Relaxed structures: Pm-3m LaMg(100) on Pca21 CoAsS(010)

2 cells of LaMg(100) on 1 of CoAsS(010), with [01-1] along [001]; the film is strained by −1.1% and −1.2% in the plane and +1.6% along its normal. The learned potential PET-MAD placed the film on the substrate, for up to three pairs of terminations. DFT then relaxed up to 6 Å on each side of the interface, with the rest of the substrate held and the rest of the film rigid, and the same atoms of each slab alone.

The interface (16 As, 16 Co, 6 La, 6 Mg and 16 S atoms), relaxed in r2SCAN+rVV10:
60
Lattice="5.5386 0 0 0 5.544 0 0 0 46.08" pbc="T T F"
S 0.743 3.475 6.659
S 3.513 4.838 6.658
Co 2.736 2.874 7.337
Co 5.507 5.437 7.337
As 2.103 0.671 7.847
As 4.87 2.096 7.847
As 2.1 3.445 9.409
As 4.869 4.868 9.409
Co 2.765 0.044 10.108
Co 5.533 2.726 10.108
S 0.677 0.662 10.699
S 3.446 2.109 10.701
S 0.666 3.426 12.15
S 3.435 4.89 12.15
Co 2.772 2.801 12.762
Co 0.003 5.515 12.762
As 2.119 0.664 13.479
As 4.888 2.108 13.479
As 2.119 3.436 14.925
As 4.888 4.88 14.925
Co 2.772 0.029 15.642
Co 0.003 2.743 15.642
S 0.666 0.654 16.254
S 3.435 2.118 16.254
S 0.666 3.426 17.701
S 3.435 4.89 17.701
Co 2.772 2.801 18.312
Co 0.003 5.515 18.312
As 2.119 0.664 19.029
As 4.888 2.108 19.029
As 2.119 3.436 20.475
As 4.888 4.88 20.475
Co 2.772 0.029 21.192
Co 0.003 2.743 21.192
S 0.666 0.654 21.804
S 3.435 2.118 21.804
S 0.684 3.42 23.246
S 3.443 4.889 23.235
Co 0.008 5.508 23.834
Co 2.787 2.801 23.883
As 2.135 0.665 24.557
As 4.899 2.102 24.562
As 4.896 4.812 25.971
As 2.135 3.485 26.19
Co 2.802 0.074 26.747
Co 0.051 2.721 26.723
S 0.759 0.683 27.239
S 3.652 2.029 27.515
La 4.385 4.531 28.899
La 1.588 1.95 29.471
Mg 4.352 1.864 31.52
Mg 1.567 4.737 31.451
La 4.339 4.663 33.372
La 1.569 1.946 33.525
Mg 4.338 1.923 35.418
Mg 1.569 4.694 35.418
La 1.569 1.92 37.439
La 4.338 4.692 37.439
Mg 4.342 1.918 39.456
Mg 1.573 4.69 39.456

The strained slab of Pm-3m LaMg(100) alone (6 La and 6 Mg atoms), relaxed in r2SCAN+rVV10:
12
Lattice="5.5386 0 0 0 5.544 0 0 0 23.04" pbc="T T F"
La 1.576 1.94 6.613
La 4.346 4.713 6.612
Mg 4.346 1.941 8.492
Mg 1.577 4.712 8.492
La 1.577 1.94 10.441
La 4.346 4.713 10.44
Mg 4.346 1.942 12.438
Mg 1.577 4.714 12.438
La 1.577 1.94 14.459
La 4.346 4.712 14.459
Mg 4.35 1.937 16.476
Mg 1.58 4.709 16.476

The interface (16 As, 16 Co, 6 La, 6 Mg and 16 S atoms), relaxed in r2SCAN+rVV10:
60
Lattice="5.5386 0 0 0 5.544 0 0 0 44.8" pbc="T T F"
S 0.743 3.475 6.661
S 3.513 4.838 6.66
Co 2.736 2.874 7.339
Co 5.507 5.437 7.339
As 2.103 0.671 7.849
As 4.87 2.096 7.849
As 2.1 3.445 9.411
As 4.869 4.868 9.412
Co 2.765 0.044 10.11
Co 5.533 2.726 10.11
S 0.677 0.662 10.701
S 3.446 2.109 10.703
S 0.666 3.426 12.152
S 3.435 4.89 12.152
Co 2.772 2.801 12.764
Co 0.003 5.515 12.764
As 2.119 0.664 13.481
As 4.888 2.108 13.481
As 2.119 3.436 14.927
As 4.888 4.88 14.927
Co 2.772 0.029 15.645
Co 0.003 2.743 15.645
S 0.666 0.654 16.256
S 3.435 2.118 16.256
S 0.666 3.426 17.703
S 3.435 4.89 17.703
Co 2.772 2.801 18.314
Co 0.003 5.515 18.314
As 2.119 0.664 19.032
As 4.888 2.108 19.032
As 2.119 3.436 20.477
As 4.888 4.88 20.477
Co 2.772 0.029 21.195
Co 0.003 2.743 21.195
S 0.666 0.654 21.806
S 3.435 2.118 21.806
S 0.672 3.419 23.238
S 3.441 4.896 23.238
Co 2.784 2.799 23.871
Co 0.015 5.515 23.871
As 2.14 0.66 24.602
As 4.91 2.11 24.602
As 2.134 3.533 25.971
As 4.904 4.781 25.97
Co 2.864 0.002 26.739
Co 0.094 2.768 26.739
S 0.973 0.861 27.554
S 3.742 1.908 27.553
Mg 1.984 3.33 28.528
Mg 4.753 4.98 28.528
La 2.093 0.32 30.215
La 4.861 2.446 30.214
Mg 2.107 3 32.207
Mg 4.876 5.31 32.207
La 4.868 2.769 34.285
La 2.098 5.541 34.285
Mg 2.1 2.768 36.291
Mg 4.87 5.54 36.291
La 4.869 2.765 38.175
La 2.1 5.537 38.175

The strained slab of Pm-3m LaMg(100) alone (6 La and 6 Mg atoms), relaxed in r2SCAN+rVV10:
12
Lattice="5.5386 0 0 0 5.544 0 0 0 23.04" pbc="T T F"
Mg 2.188 2.769 6.476
Mg 4.957 5.541 6.476
La 4.957 2.769 8.587
La 2.188 5.541 8.587
Mg 2.188 2.769 10.601
Mg 4.957 5.541 10.601
La 4.957 2.769 12.588
La 2.187 5.541 12.588
Mg 2.189 2.768 14.594
Mg 4.958 5.54 14.594
La 4.958 2.765 16.478
La 2.189 5.537 16.478
